Relaxed structures from a DFT study of interstitial H in amorphous Ga2O3

They can include metastable forms and reference structures, such as a clean host or a free molecule. Learned potentials proposed many of the starting structures, and made any amorphous part.

A periodic cell (Ga72HO108, charge +1), relaxed in r2SCAN:
181
Lattice="12.9577 0 0 0 12.9577 0 0 0 12.9577" pbc="T T T"
O 3.486 0.447 0.027
Ga 9.118 2.07 0.121
Ga 6.203 6.498 0.155
O 11.712 12.383 0.224
O 1.572 5.293 0.337
O 8.034 7.15 0.328
O 10.38 8.947 0.326
Ga 8.076 11.877 0.35
O 2.895 8.145 0.623
O 4.917 10.917 0.596
Ga 3.904 2.081 0.703
O 10.581 3.083 0.718
O 0.129 7.746 0.676
Ga 0.53 12.002 0.67
O 2.296 2.921 0.754
O 5.748 8.237 0.817
O 9.174 0.493 0.929
O 8.046 3.4 0.863
Ga 6.253 3.662 0.931
Ga 9.585 4.705 0.961
O 11.399 5.573 0.96
Ga 1.404 8.749 1.509
O 1.075 10.48 1.598
O 6.122 5.354 1.691
O 9.232 11.078 1.66
O 6.904 12.288 1.813
Ga 4.29 8.328 1.872
Ga 10.605 12.493 1.878
O 5.257 2.415 2
Ga 1.615 4.278 1.976
Ga 12.369 6.666 2.046
Ga 10.397 9.614 2.139
Ga 8.161 7.139 2.168
Ga 11.42 2.978 2.328
O 0.809 12.827 2.28
Ga 5.445 11.251 2.376
O 0.3 3.04 2.517
O 9.093 5.58 2.467
O 11.633 10.975 2.553
O 11.408 1.148 2.714
O 0.84 5.876 2.883
O 11.7 8.135 2.948
O 9.032 8.582 2.869
O 4.125 6.891 2.997
O 4.42 9.784 2.995
O 4.585 12.785 3.023
O 2.965 4.45 3.23
Ga 8.095 12.197 3.245
Ga 5.759 1.248 3.298
Ga 0.551 1.365 3.27
O 1.938 8.389 3.292
Ga 0.412 11.2 3.292
Ga 5.682 5.978 3.387
Ga 2.407 6.472 3.733
O 7.105 7.08 3.673
O 10.745 3.746 3.766
O 9.799 12.445 3.798
O 7.469 0.998 3.887
O 2.293 1.512 4.019
O 6.92 11.019 4.042
Ga 2.944 9.703 4.135
O 2.175 11.371 4.077
Ga 9.432 4.86 4.23
Ga 3.207 12.872 4.251
Ga 3.321 3.061 4.379
Ga 10.89 0.746 4.515
O 7.929 3.843 4.596
Ga 8.852 8.022 4.656
Ga 11.882 8.656 4.685
O 12.725 0.518 4.816
O 4.861 2.021 4.774
O 5.284 4.956 4.838
O 0.033 10.131 4.823
O 9.754 6.456 5.117
O 10.208 9.327 5.12
Ga 8.25 2.083 5.18
O 2.694 6.689 5.528
O 9.926 1.648 5.77
O 3.557 9.562 5.837
Ga 7.292 10.761 5.79
O 4.161 12.617 5.82
O 2.861 3.865 5.94
Ga 6.555 4.102 5.912
O 7.742 8.761 5.869
Ga 3.986 5.485 6.149
O 12.015 7.645 6.186
O 12.769 2.855 6.325
Ga 5.511 1.026 6.373
Ga 0.408 1.046 6.53
O 6.913 2.332 6.457
O 10.223 4.338 6.561
Ga 11.039 6.037 6.61
Ga 0.476 10.516 6.601
O 6.737 12.6 6.641
Ga 4.405 10.999 6.652
Ga 6.306 8.246 6.83
Ga 10.169 9.94 6.835
O 8.836 11.211 6.751
O 4.862 7.137 6.86
O 5.942 10.09 6.882
O 1.203 12.155 6.874
Ga 3.129 8.123 7.043
O 1.342 8.963 7.08
Ga 11.011 2.654 7.201
O 7.346 5.125 7.217
O 12.816 5.582 7.193
O 2.058 1.538 7.346
O 4.879 4.265 7.345
O 11.705 10.866 7.348
Ga 3.342 2.977 7.532
Ga 0.463 7.322 7.465
O 11.842 0.848 7.601
Ga 0.52 3.959 7.65
O 4.58 1.561 7.928
Ga 7.961 12.369 8.001
Ga 9.03 4.715 8.069
Ga 2.459 12.853 8.079
O 2.23 6.837 8.167
O 9.843 8.951 8.334
O 3.789 11.586 8.278
O 10.204 6.214 8.356
Ga 11.292 12.326 8.449
O 9.53 2.864 8.457
O 2.17 4.085 8.517
O 6.921 8.035 8.611
Ga 6.15 4.699 8.701
O 4.079 8.825 8.692
O 12.236 3.261 8.858
O 9.553 12.955 8.877
O 12.564 7.93 9.042
Ga 8.259 9.172 9.255
O 7.615 10.907 9.309
O 7.111 0.605 9.422
Ga 5.294 7.657 9.395
Ga 2.73 5.639 9.505
Ga 10.715 7.592 9.493
Ga 5.451 1.51 9.603
O 7.871 4.877 9.568
O 4.798 5.878 9.573
Ga 3.666 10.342 9.642
O 1.666 12.726 9.715
Ga 9.43 1.675 9.802
O 1.859 9.982 9.826
O 5.583 3.339 9.922
O 11.907 11.786 10.137
Ga 0.955 8.389 10.226
Ga 12.534 2.545 10.48
O 4.252 0.56 10.627
O 9.155 8.316 10.643
Ga 0.702 11.251 10.562
Ga 7.596 12.176 10.641
O 11.063 1.411 10.836
O 2.036 7.013 10.842
O 2.958 4.484 11.006
O 4.724 10.728 11.072
O 1.262 2.084 11.213
Ga 8.162 4.301 11.239
O 11.498 7.021 11.246
O 5.543 8.113 11.192
Ga 2.403 0.605 11.26
O 8.571 2.429 11.306
Ga 4.839 4.482 11.325
O 0.018 9.516 11.437
Ga 10.952 12.601 11.53
O 12.721 4.088 11.568
H 4.929 7.435 11.617
O 9.188 12.101 11.605
O 6.641 5.006 12.014
Ga 11.511 5.357 12.047
Ga 1.62 3.748 12.108
O 9.655 5.014 12.052
O 1.385 12.106 12.064
O 6.659 12.636 12.126
Ga 4.812 12.32 12.179
O 4.45 6.148 12.391
Ga 11.892 8.434 12.396
Ga 8.747 8.647 12.402
Ga 5.696 9.646 12.419
O 7.538 10.051 12.433
O 5 3.137 12.613
Ga 2.655 6.572 12.552

A periodic cell (Ga72HO108, charge +1), relaxed in HSE06:
181
Lattice="12.9577 0 0 0 12.9577 0 0 0 12.9577" pbc="T T T"
O 3.496 0.45 0.01
Ga 9.12 2.075 0.134
Ga 6.203 6.492 0.154
O 11.704 12.382 0.233
O 1.595 5.291 0.338
O 8.024 7.167 0.332
O 10.377 8.945 0.325
Ga 8.076 11.874 0.347
O 2.89 8.136 0.624
O 4.916 10.915 0.582
Ga 3.912 2.08 0.688
O 2.311 2.925 0.746
O 0.121 7.748 0.689
Ga 0.515 11.995 0.681
O 10.57 3.086 0.754
O 8.041 3.406 0.847
O 5.734 8.232 0.801
O 9.172 0.493 0.928
Ga 6.251 3.662 0.929
Ga 9.589 4.709 0.967
O 11.394 5.588 0.957
Ga 1.406 8.742 1.508
O 1.06 10.469 1.597
O 6.109 5.35 1.684
O 9.233 11.081 1.657
O 6.904 12.27 1.807
Ga 4.287 8.319 1.866
Ga 10.599 12.496 1.883
O 5.268 2.394 1.978
Ga 1.626 4.27 1.974
Ga 12.37 6.658 2.057
Ga 10.395 9.617 2.135
Ga 8.163 7.158 2.167
Ga 11.436 2.987 2.349
O 0.782 12.812 2.293
Ga 5.439 11.248 2.358
O 0.317 3.019 2.504
O 9.067 5.587 2.455
O 11.626 10.972 2.555
O 11.391 1.162 2.734
O 0.854 5.87 2.874
O 9.047 8.582 2.883
O 4.123 6.884 2.989
O 11.703 8.124 2.957
O 4.423 9.777 2.982
O 4.587 12.773 3.018
O 2.968 4.434 3.232
Ga 8.093 12.193 3.236
Ga 5.759 1.237 3.284
Ga 0.555 1.356 3.277
O 1.951 8.386 3.284
Ga 0.41 11.18 3.291
Ga 5.685 5.983 3.378
O 10.828 3.883 3.737
Ga 2.412 6.463 3.731
O 7.093 7.098 3.653
O 9.796 12.439 3.795
O 7.472 1.001 3.862
O 2.297 1.496 4.013
O 6.924 11.033 4.046
Ga 2.955 9.699 4.126
O 2.179 11.361 4.067
Ga 9.44 4.884 4.213
Ga 3.213 12.86 4.247
Ga 3.319 3.044 4.374
Ga 10.894 0.722 4.522
O 7.961 3.847 4.592
Ga 8.848 8.03 4.67
Ga 11.88 8.647 4.69
O 12.725 0.537 4.826
O 4.857 2 4.754
O 5.312 4.965 4.838
O 0.023 10.13 4.828
O 9.731 6.462 5.134
Ga 8.248 2.081 5.158
O 10.215 9.309 5.152
O 2.709 6.672 5.522
O 9.932 1.675 5.731
O 3.546 9.558 5.833
Ga 7.284 10.783 5.793
O 4.166 12.609 5.812
O 2.887 3.852 5.932
Ga 6.582 4.112 5.904
O 7.72 8.779 5.855
Ga 4.006 5.479 6.141
O 12.046 7.598 6.155
Ga 5.51 1.027 6.362
O 6.909 2.336 6.42
O 12.771 2.861 6.354
Ga 0.401 1.053 6.543
O 10.23 4.34 6.578
Ga 11.042 6.031 6.619
Ga 0.462 10.512 6.605
O 6.75 12.617 6.637
Ga 4.382 10.996 6.652
O 4.864 7.151 6.848
Ga 6.294 8.273 6.83
Ga 10.158 9.952 6.848
O 8.827 11.217 6.76
O 5.929 10.112 6.873
O 1.181 12.152 6.884
Ga 3.126 8.115 7.036
O 1.333 8.962 7.082
Ga 11.009 2.656 7.194
O 7.355 5.106 7.23
O 4.882 4.274 7.345
O 12.803 5.58 7.251
O 2.055 1.528 7.358
O 11.694 10.869 7.359
Ga 3.343 2.977 7.526
Ga 0.461 7.319 7.474
O 11.82 0.842 7.586
Ga 0.511 3.959 7.686
O 4.589 1.576 7.911
Ga 7.954 12.376 8.01
Ga 9.036 4.713 8.078
Ga 2.428 12.841 8.092
O 2.229 6.84 8.164
O 9.838 8.952 8.337
O 3.758 11.578 8.272
O 10.196 6.222 8.358
O 9.546 2.863 8.46
O 2.178 4.089 8.508
Ga 11.287 12.33 8.46
O 6.91 8.058 8.607
Ga 6.15 4.691 8.701
O 4.075 8.826 8.687
O 9.549 0.007 8.893
O 12.248 3.234 8.884
O 12.56 7.935 9.047
Ga 8.258 9.175 9.256
O 7.629 10.913 9.317
O 7.088 0.594 9.419
Ga 5.291 7.661 9.389
Ga 2.738 5.643 9.496
Ga 10.712 7.594 9.493
Ga 5.439 1.508 9.593
O 7.873 4.852 9.571
O 4.802 5.883 9.562
Ga 3.657 10.336 9.639
O 1.657 12.718 9.733
Ga 9.467 1.687 9.812
O 5.573 3.337 9.918
O 1.856 9.979 9.852
O 11.906 11.79 10.145
Ga 0.948 8.389 10.232
Ga 12.544 2.542 10.509
O 4.243 0.56 10.617
O 9.155 8.324 10.642
Ga 0.697 11.246 10.581
Ga 7.602 12.189 10.639
O 2.03 7.013 10.838
O 11.078 1.405 10.852
O 2.96 4.494 11
O 4.714 10.724 11.066
O 1.274 2.089 11.221
Ga 8.165 4.297 11.248
O 11.494 7.019 11.248
O 5.538 8.12 11.182
Ga 2.399 0.602 11.267
O 8.595 2.428 11.309
Ga 4.841 4.483 11.319
O 0.006 9.508 11.44
Ga 10.949 12.596 11.539
O 12.723 4.085 11.589
H 4.941 7.437 11.61
O 9.186 12.106 11.61
O 6.643 5.01 12.008
Ga 1.631 3.755 12.109
O 9.66 5.004 12.06
Ga 11.511 5.357 12.052
O 1.366 12.115 12.077
O 6.656 12.624 12.12
Ga 4.813 12.314 12.163
O 4.457 6.153 12.372
Ga 11.888 8.423 12.403
Ga 8.746 8.649 12.398
Ga 5.697 9.646 12.411
O 7.537 10.047 12.436
Ga 2.663 6.57 12.54
O 5.001 3.148 12.611

A periodic cell (Ga72HO108, charge -1), relaxed in r2SCAN:
181
Lattice="12.9577 0 0 0 12.9577 0 0 0 12.9577" pbc="T T T"
Ga 9.057 2.042 0.074
O 11.705 12.366 0.164
O 1.557 5.266 0.259
O 8.025 7.106 0.319
O 10.392 9.025 0.33
Ga 8.071 11.84 0.396
O 10.544 3.067 0.617
O 0.174 7.723 0.625
O 4.893 10.914 0.574
Ga 0.519 12.007 0.629
Ga 3.921 2.06 0.693
O 2.301 2.9 0.691
O 2.931 8.132 0.655
O 9.165 0.461 0.863
O 8.018 3.364 0.882
Ga 6.232 3.765 0.882
O 5.766 8.269 0.927
Ga 9.517 4.653 0.955
O 11.447 5.456 1.04
Ga 1.424 8.742 1.501
O 1.02 10.455 1.539
O 6.2 5.436 1.672
O 9.214 11.091 1.781
Ga 1.681 4.312 1.911
Ga 4.297 8.325 1.949
O 6.897 12.289 1.88
Ga 10.623 12.527 1.874
O 5.267 2.426 1.996
Ga 12.37 6.704 2.023
Ga 11.509 2.993 2.136
Ga 8.061 6.95 2.15
Ga 10.39 9.586 2.204
O 0.906 12.794 2.246
Ga 5.402 11.275 2.321
O 11.597 1.165 2.476
O 0.339 3.127 2.511
O 9.151 5.449 2.536
O 11.611 11.027 2.554
O 0.92 5.932 2.77
O 11.676 8.211 2.817
O 8.992 8.436 2.773
O 4.465 9.816 3.044
O 4.122 6.894 3.074
O 4.572 12.78 3.051
Ga 0.573 1.367 3.177
O 3.014 4.423 3.174
Ga 5.74 1.259 3.314
O 2.03 8.466 3.28
Ga 0.396 11.152 3.252
Ga 8.146 12.176 3.293
Ga 5.661 5.924 3.372
O 10.592 3.254 3.718
O 7.141 6.942 3.74
O 9.807 12.824 3.668
Ga 2.352 6.573 3.769
O 2.305 1.511 3.975
O 7.366 0.896 4.057
O 7.115 10.892 4.088
O 2.159 11.356 4.077
Ga 3.014 9.738 4.236
Ga 10.861 1.242 4.33
Ga 3.327 3.061 4.348
Ga 9.526 4.661 4.31
Ga 3.176 12.86 4.269
Ga 8.978 7.853 4.543
O 7.949 3.762 4.675
H 0.082 7.213 4.741
Ga 12.045 8.426 4.692
O 12.654 0.767 4.765
O 4.861 2.042 4.8
O 5.275 4.899 4.834
O 12.952 10.104 4.778
O 9.986 6.338 5.002
O 10.257 9.225 4.977
Ga 8.211 1.997 5.289
O 2.677 6.699 5.553
Ga 7.566 10.252 5.68
O 4.121 12.635 5.849
O 9.897 1.636 5.876
O 2.844 3.868 5.904
Ga 6.529 4.064 5.933
O 7.906 8.375 5.941
O 3.654 9.643 5.934
Ga 3.969 5.476 6.117
Ga 5.459 1.027 6.424
O 12.71 2.942 6.357
Ga 0.373 1.121 6.499
Ga 0.472 10.561 6.508
O 6.873 2.297 6.551
O 10.196 4.365 6.583
Ga 10.973 6.128 6.694
O 11.633 7.985 6.654
O 8.897 10.962 6.729
Ga 4.763 11.079 6.686
O 4.837 7.086 6.822
Ga 10.385 9.612 6.819
O 6.123 9.879 6.793
O 1.187 12.208 6.782
Ga 6.383 8.016 6.916
O 6.472 12.471 6.905
O 1.338 9.001 7.016
O 12.793 5.743 7.054
Ga 3.172 8.154 7.081
O 7.307 5.141 7.212
O 2.042 1.55 7.309
Ga 10.977 2.655 7.277
O 11.724 10.846 7.306
O 4.839 4.264 7.359
Ga 3.276 3.001 7.525
Ga 0.382 7.472 7.523
Ga 0.44 4.103 7.622
O 11.884 0.896 7.679
Ga 7.971 12.099 7.906
O 4.519 1.575 7.974
Ga 2.517 12.825 7.958
Ga 8.988 4.706 8.096
O 2.182 6.947 8.223
O 3.853 11.544 8.235
O 2.109 4.187 8.442
Ga 11.263 12.304 8.364
O 9.461 2.859 8.478
O 10.169 6.187 8.451
O 9.854 8.975 8.47
Ga 6.097 4.736 8.713
O 6.943 7.933 8.699
O 9.496 12.875 8.735
O 4.181 8.765 8.8
O 12.163 3.4 8.856
O 12.578 7.9 9.183
Ga 8.241 9.12 9.333
O 7.546 10.857 9.345
O 7.211 0.711 9.52
Ga 2.735 5.692 9.498
Ga 5.476 1.534 9.616
O 7.824 4.907 9.571
O 4.789 5.901 9.621
Ga 10.697 7.592 9.581
Ga 3.693 10.334 9.615
O 1.753 12.683 9.633
Ga 9.165 1.578 9.724
Ga 5.37 7.678 9.691
O 1.883 9.97 9.809
O 5.573 3.355 9.92
O 11.919 11.796 10.069
Ga 1.006 8.392 10.291
Ga 12.43 2.544 10.433
Ga 0.712 11.265 10.497
O 4.288 0.538 10.613
Ga 7.592 12.17 10.645
O 10.959 1.395 10.732
O 9.143 8.298 10.728
O 2.936 4.415 10.915
O 2.087 7.018 10.878
O 1.206 2.06 11.129
O 4.743 10.674 11.071
Ga 2.402 0.604 11.194
Ga 8.143 4.324 11.235
O 8.522 2.461 11.293
Ga 4.796 4.458 11.342
O 11.474 7.018 11.335
O 5.957 8.047 11.371
O 0.05 9.546 11.46
Ga 10.95 12.606 11.466
O 12.671 4.046 11.575
O 9.196 12.075 11.556
Ga 1.6 3.719 12.041
O 6.625 4.988 12.033
O 1.368 12.132 12.008
O 9.632 5.041 12.072
Ga 11.503 5.339 12.104
O 6.659 12.604 12.143
Ga 4.808 12.295 12.15
Ga 11.898 8.483 12.419
O 4.403 5.969 12.512
Ga 8.745 8.636 12.485
Ga 5.732 9.604 12.452
O 5.024 3.079 12.587
Ga 2.692 6.569 12.581
O 7.574 10.078 12.562
Ga 6.129 6.688 12.837
O 3.483 0.436 12.952

A periodic cell (Ga72HO108, charge -1), relaxed in HSE06:
181
Lattice="12.9577 0 0 0 12.9577 0 0 0 12.9577" pbc="T T T"
Ga 9.053 2.046 0.088
O 11.697 12.37 0.174
O 1.573 5.267 0.264
O 8.017 7.124 0.327
O 10.389 9.017 0.332
Ga 8.072 11.836 0.392
O 4.873 10.917 0.535
O 10.535 3.068 0.639
O 0.166 7.728 0.641
Ga 0.504 12.005 0.643
Ga 3.925 2.067 0.676
O 2.309 2.905 0.684
O 2.925 8.123 0.655
O 9.154 0.463 0.867
O 8.013 3.373 0.875
Ga 6.229 3.771 0.877
O 5.751 8.274 0.906
Ga 9.514 4.651 0.961
O 11.45 5.461 1.049
Ga 1.426 8.743 1.496
O 1.011 10.452 1.544
O 6.181 5.433 1.665
O 9.22 11.092 1.772
Ga 1.686 4.306 1.911
Ga 4.295 8.319 1.938
O 6.892 12.252 1.872
Ga 10.614 12.525 1.88
O 5.272 2.416 1.973
Ga 12.374 6.703 2.037
Ga 11.514 2.99 2.146
Ga 8.071 6.972 2.153
Ga 10.392 9.585 2.201
Ga 5.367 11.286 2.273
O 0.887 12.786 2.259
O 11.591 1.165 2.489
O 0.345 3.113 2.499
O 9.148 5.462 2.528
O 11.607 11.024 2.56
O 0.925 5.926 2.775
O 11.67 8.205 2.826
O 9.002 8.442 2.793
O 4.457 9.823 3.016
O 4.562 12.787 3.022
O 4.121 6.895 3.068
Ga 0.571 1.363 3.186
O 3.014 4.406 3.174
Ga 5.732 1.261 3.301
O 2.034 8.464 3.272
Ga 0.392 11.143 3.256
Ga 8.139 12.175 3.286
Ga 5.663 5.927 3.364
O 10.601 3.274 3.716
O 7.134 6.95 3.723
O 9.799 12.826 3.663
Ga 2.355 6.575 3.765
O 7.369 0.915 4.016
O 2.301 1.499 3.978
O 7.14 10.904 4.111
O 2.164 11.355 4.073
Ga 3.018 9.74 4.217
Ga 10.861 1.233 4.332
Ga 3.321 3.048 4.346
Ga 9.527 4.675 4.29
Ga 3.186 12.858 4.26
Ga 8.977 7.859 4.561
O 7.962 3.775 4.672
H 0.071 7.199 4.739
Ga 12.04 8.426 4.699
O 12.652 0.784 4.773
O 4.849 2.022 4.782
O 5.294 4.907 4.833
O 12.953 10.102 4.785
O 9.971 6.335 5.018
O 10.261 9.213 5.005
Ga 8.21 2.004 5.258
O 2.689 6.685 5.545
Ga 7.569 10.274 5.699
O 4.16 12.616 5.816
O 9.891 1.649 5.859
O 2.864 3.857 5.902
Ga 6.545 4.073 5.929
O 7.879 8.39 5.928
O 3.644 9.624 5.915
Ga 3.983 5.468 6.11
Ga 5.473 1.017 6.418
O 12.716 2.941 6.38
Ga 0.371 1.124 6.507
O 6.87 2.301 6.509
Ga 0.465 10.551 6.517
O 10.207 4.365 6.606
Ga 10.976 6.121 6.706
O 11.639 7.975 6.663
Ga 4.726 11.061 6.671
O 4.838 7.093 6.81
Ga 10.391 9.609 6.836
O 6.11 9.902 6.79
O 8.905 10.952 6.755
O 1.174 12.2 6.79
Ga 6.365 8.046 6.915
O 6.507 12.491 6.911
O 1.334 8.995 7.026
O 12.793 5.739 7.076
Ga 3.164 8.134 7.067
O 7.317 5.117 7.228
O 2.049 1.534 7.315
Ga 10.979 2.656 7.277
O 11.725 10.842 7.326
O 4.843 4.273 7.358
Ga 3.285 2.996 7.52
Ga 0.379 7.467 7.536
Ga 0.44 4.102 7.643
O 11.875 0.889 7.67
Ga 7.986 12.105 7.915
O 4.539 1.588 7.958
Ga 2.482 12.812 7.979
Ga 8.997 4.697 8.107
O 2.183 6.937 8.217
O 3.823 11.536 8.216
O 2.119 4.181 8.438
Ga 11.266 12.306 8.377
O 9.474 2.853 8.485
O 10.172 6.182 8.461
O 9.854 8.958 8.474
Ga 6.101 4.731 8.714
O 6.934 7.957 8.693
O 4.174 8.759 8.794
O 9.503 12.878 8.754
O 12.177 3.387 8.871
O 12.58 7.894 9.195
Ga 8.245 9.124 9.334
O 7.57 10.865 9.353
O 7.219 0.725 9.536
Ga 2.742 5.69 9.491
Ga 5.479 1.537 9.606
O 7.83 4.889 9.576
O 4.793 5.904 9.613
Ga 10.697 7.584 9.585
Ga 3.686 10.326 9.603
Ga 9.176 1.583 9.735
Ga 5.369 7.68 9.685
O 1.745 12.675 9.656
O 1.881 9.97 9.835
O 5.565 3.358 9.917
O 11.922 11.8 10.082
Ga 1.002 8.392 10.301
Ga 12.433 2.547 10.451
Ga 0.708 11.26 10.523
O 4.284 0.54 10.592
Ga 7.603 12.181 10.645
O 10.969 1.393 10.743
O 9.145 8.305 10.729
O 2.933 4.429 10.916
O 2.085 7.021 10.875
O 4.745 10.674 11.044
O 1.211 2.067 11.133
Ga 2.396 0.607 11.205
Ga 8.147 4.326 11.245
O 8.541 2.468 11.303
Ga 4.797 4.466 11.336
O 11.471 7.013 11.342
O 5.956 8.05 11.361
O 0.042 9.537 11.468
Ga 10.949 12.608 11.475
O 12.67 4.046 11.591
O 9.197 12.084 11.565
Ga 1.603 3.726 12.043
O 6.628 4.995 12.03
O 1.351 12.143 12.025
O 9.634 5.04 12.085
Ga 11.502 5.339 12.119
Ga 4.809 12.296 12.113
O 6.656 12.593 12.135
Ga 11.894 8.473 12.426
Ga 5.734 9.609 12.433
O 4.408 5.978 12.492
Ga 8.743 8.64 12.482
O 5.023 3.095 12.583
Ga 2.697 6.566 12.57
O 7.573 10.077 12.56
Ga 6.13 6.693 12.831
O 3.495 0.448 12.922

A periodic cell (Ga72HO108, charge -1), relaxed in r2SCAN:
181
Lattice="12.9577 0 0 0 12.9577 0 0 0 12.9577" pbc="T T T"
Ga 9.145 2.121 0.041
O 3.52 0.501 0.08
O 8.056 7.114 0.249
O 11.728 12.411 0.166
O 10.418 9.056 0.251
O 1.624 5.211 0.353
Ga 8.072 11.924 0.405
O 2.085 2.7 0.465
O 10.604 3.2 0.638
O 8.053 3.51 0.627
O 11.059 5.948 0.623
Ga 9.535 4.808 0.75
O 0.102 7.607 0.697
O 4.975 10.918 0.655
Ga 0.527 11.982 0.66
O 2.807 8.093 0.812
O 9.192 0.554 0.881
Ga 3.857 2.162 0.883
Ga 6.248 3.718 0.895
O 5.766 8.263 0.916
O 6.198 5.422 1.629
Ga 1.234 8.668 1.626
O 1.056 10.433 1.592
O 5.647 2.146 1.782
Ga 1.834 4.044 1.821
O 9.218 11.137 1.753
Ga 4.285 8.329 1.911
O 6.92 12.35 1.937
Ga 10.639 12.585 1.861
Ga 12.092 6.489 2.125
Ga 8.165 6.986 2.078
Ga 10.418 9.641 2.082
Ga 11.526 3.03 2.184
O 0.925 12.801 2.264
Ga 5.484 11.211 2.423
O 11.596 1.194 2.488
O 3.447 3.402 2.521
O 9.145 5.423 2.451
O 11.631 11.078 2.491
O 0.375 3.099 2.571
O 9.072 8.462 2.743
O 11.757 8.373 2.832
O 4.175 6.896 3.1
O 4.427 9.763 3.07
O 4.598 12.698 3.124
Ga 5.884 1.114 3.227
Ga 0.566 1.347 3.233
O 1.63 5.344 3.28
H 0.636 5.519 3.29
Ga 5.752 5.937 3.33
Ga 0.397 11.204 3.254
Ga 8.198 12.147 3.316
O 1.892 8.463 3.448
O 10.572 3.24 3.743
O 7.199 6.999 3.657
O 9.86 12.774 3.688
Ga 2.518 6.783 3.934
O 7.049 10.867 4.027
O 7.439 0.816 4.148
O 2.131 11.333 4.133
O 2.237 1.417 4.162
Ga 9.5 4.688 4.219
Ga 10.846 1.241 4.343
Ga 3.421 2.89 4.268
Ga 3.014 9.755 4.286
Ga 3.183 12.813 4.304
Ga 8.841 7.892 4.526
O 7.941 3.755 4.629
Ga 11.784 8.761 4.606
O 4.976 1.956 4.716
O 12.615 0.729 4.792
O 5.297 4.948 4.795
O 12.848 10.258 4.805
O 9.866 6.38 4.962
O 10.064 9.364 5.046
Ga 8.222 2.011 5.311
O 2.946 3.853 5.731
O 2.669 6.739 5.724
Ga 7.404 10.373 5.709
O 9.904 1.637 5.9
Ga 6.551 4.084 5.899
O 7.782 8.487 5.887
O 4.032 12.66 5.927
O 3.715 9.654 5.957
Ga 4.016 5.487 6.125
O 11.897 7.832 6.179
O 12.726 2.956 6.315
Ga 5.449 1.056 6.379
Ga 0.376 1.135 6.497
O 10.204 4.385 6.514
Ga 11.007 6.124 6.549
Ga 0.448 10.613 6.54
O 6.88 2.329 6.564
O 8.75 11.181 6.693
Ga 10.167 9.954 6.789
Ga 4.726 11.135 6.761
O 1.161 12.247 6.847
O 6.412 12.482 6.832
O 4.843 7.104 6.858
O 1.368 9.062 6.923
O 6.088 9.933 6.926
O 12.814 5.737 7.045
Ga 6.363 8.059 6.953
Ga 10.987 2.706 7.23
O 7.298 5.202 7.15
Ga 3.209 8.215 7.159
O 4.854 4.259 7.322
O 11.662 10.933 7.295
O 2.007 1.604 7.363
Ga 3.273 3.021 7.445
Ga 0.435 7.488 7.382
Ga 0.458 4.109 7.591
O 11.901 0.961 7.718
O 4.5 1.602 7.935
Ga 8.986 4.774 8.024
Ga 7.847 12.268 7.985
Ga 2.503 12.874 8.016
O 2.169 4.303 8.294
O 10.167 6.286 8.287
O 2.134 7.093 8.322
O 9.79 9.018 8.306
O 3.841 11.588 8.31
O 9.497 2.921 8.449
Ga 11.276 12.383 8.411
Ga 6.077 4.733 8.698
O 6.956 7.937 8.71
O 12.166 3.461 8.816
O 4.202 8.811 8.848
O 9.492 12.941 8.767
O 12.536 8.082 8.95
Ga 8.225 9.174 9.293
O 7.087 0.616 9.423
Ga 10.712 7.681 9.428
O 7.559 10.904 9.358
O 7.796 4.863 9.49
Ga 2.71 5.75 9.499
Ga 5.409 1.535 9.6
O 4.765 5.93 9.579
Ga 9.333 1.646 9.718
Ga 5.385 7.688 9.713
Ga 3.684 10.373 9.688
O 1.757 12.68 9.69
O 1.877 9.971 9.799
O 5.544 3.356 9.942
O 11.926 11.808 10.088
Ga 0.95 8.381 10.184
Ga 12.47 2.568 10.362
Ga 0.727 11.254 10.539
O 9.197 8.383 10.642
O 4.262 0.571 10.661
O 11.013 1.426 10.734
Ga 7.585 12.218 10.669
O 2.894 4.454 10.86
O 1.964 7.007 10.913
O 1.221 2.094 10.965
O 11.537 7.07 11.089
O 8.495 2.363 11.235
Ga 8.036 4.232 11.163
O 4.717 10.719 11.155
Ga 2.401 0.646 11.26
Ga 4.738 4.517 11.352
O 6.018 8.102 11.36
O 0.037 9.498 11.437
O 12.668 4.099 11.501
Ga 10.964 12.62 11.479
O 9.197 12.143 11.577
O 9.616 4.92 11.777
Ga 11.423 5.392 11.837
O 6.562 5.049 11.913
Ga 1.56 3.739 11.965
O 1.389 12.131 12.051
O 6.665 12.644 12.175
Ga 4.808 12.35 12.26
O 4.353 6.11 12.432
Ga 11.922 8.365 12.403
Ga 8.768 8.669 12.408
Ga 5.769 9.644 12.465
Ga 2.61 6.606 12.623
O 7.606 10.114 12.562
O 4.843 3.272 12.721
Ga 6.124 6.7 12.794
